Relaxed structures: Fm-3m TaN(100) on C2/c LuNbO4(110)

6 cells of TaN(100) on 2 of LuNbO4(110), with [01-1] along [1-10]; the film is strained by +4.5% and −1.2% in the plane and −0.4% along its normal. The learned potential PET-MAD placed the film on the substrate, for up to three pairs of terminations. DFT then relaxed up to 6 Å on each side of the interface, with the rest of the substrate held and the rest of the film rigid, and the same atoms of each slab alone.

The strained slab of Fm-3m TaN(100) alone (36 N and 36 Ta atoms), relaxed in r2SCAN+rVV10:
72
Lattice="-2.3364 5.9421 0 -7.7014 -5.9421 0 0 0 25.6" pbc="T T F"
N -7.312 -5.552 7.138
N -8.386 -2.63 7.139
N -5.529 -1.582 7.131
N -6.603 1.341 7.142
N -3.737 2.378 7.139
N -2.478 -0.645 7.15
Ta -6.32 -3.614 7.455
Ta -3.51 -2.552 7.462
Ta -7.615 -0.582 7.462
Ta -4.529 0.354 7.457
Ta -1.713 1.394 7.463
Ta -2.721 4.298 7.457
Ta -8.554 -2.582 9.418
Ta -5.321 -1.678 9.398
Ta -2.643 -0.599 9.421
Ta -9.442 0.304 9.4
Ta -6.768 1.379 9.418
Ta -3.532 2.283 9.401
N -6.489 -3.538 9.533
N -7.331 -0.749 9.53
N -4.704 0.423 9.534
N -1.415 1.232 9.528
N -5.543 3.214 9.527
N -2.914 4.385 9.532
N -8.271 -2.711 11.607
N -5.432 -1.672 11.599
N -2.356 -0.731 11.61
N -9.558 0.309 11.601
N -6.482 1.251 11.608
N -3.646 2.291 11.601
Ta -6.239 -3.689 11.763
Ta -7.513 -0.669 11.761
Ta -4.45 0.273 11.762
Ta -1.601 1.312 11.76
Ta -5.725 3.293 11.761
Ta -2.661 4.234 11.763
Ta -7.484 -5.426 13.783
Ta -8.652 -2.455 13.783
Ta -5.696 -1.464 13.783
Ta -2.739 -0.474 13.783
Ta -6.864 1.507 13.783
Ta -3.907 2.497 13.783
N -6.621 -3.429 13.902
N -3.665 -2.439 13.902
N -7.79 -0.458 13.902
N -4.833 0.532 13.902
N -1.877 1.523 13.902
N -3.045 4.494 13.902
N -7.291 -5.551 15.946
N -8.459 -2.58 15.946
N -5.503 -1.59 15.946
N -2.546 -0.599 15.946
N -6.671 1.381 15.946
N -3.714 2.372 15.946
Ta -6.398 -3.565 16.135
Ta -3.441 -2.575 16.135
Ta -7.566 -0.594 16.135
Ta -4.61 0.396 16.135
Ta -1.653 1.386 16.135
Ta -2.821 4.357 16.135
Ta -7.5 -5.403 18.059
Ta -8.668 -2.432 18.059
Ta -5.712 -1.441 18.059
Ta -2.755 -0.451 18.059
Ta -6.88 1.53 18.059
Ta -3.923 2.52 18.059
N -6.593 -3.429 18.389
N -3.637 -2.438 18.389
N -7.761 -0.458 18.389
N -4.805 0.533 18.389
N -1.848 1.523 18.389
N -3.017 4.494 18.389
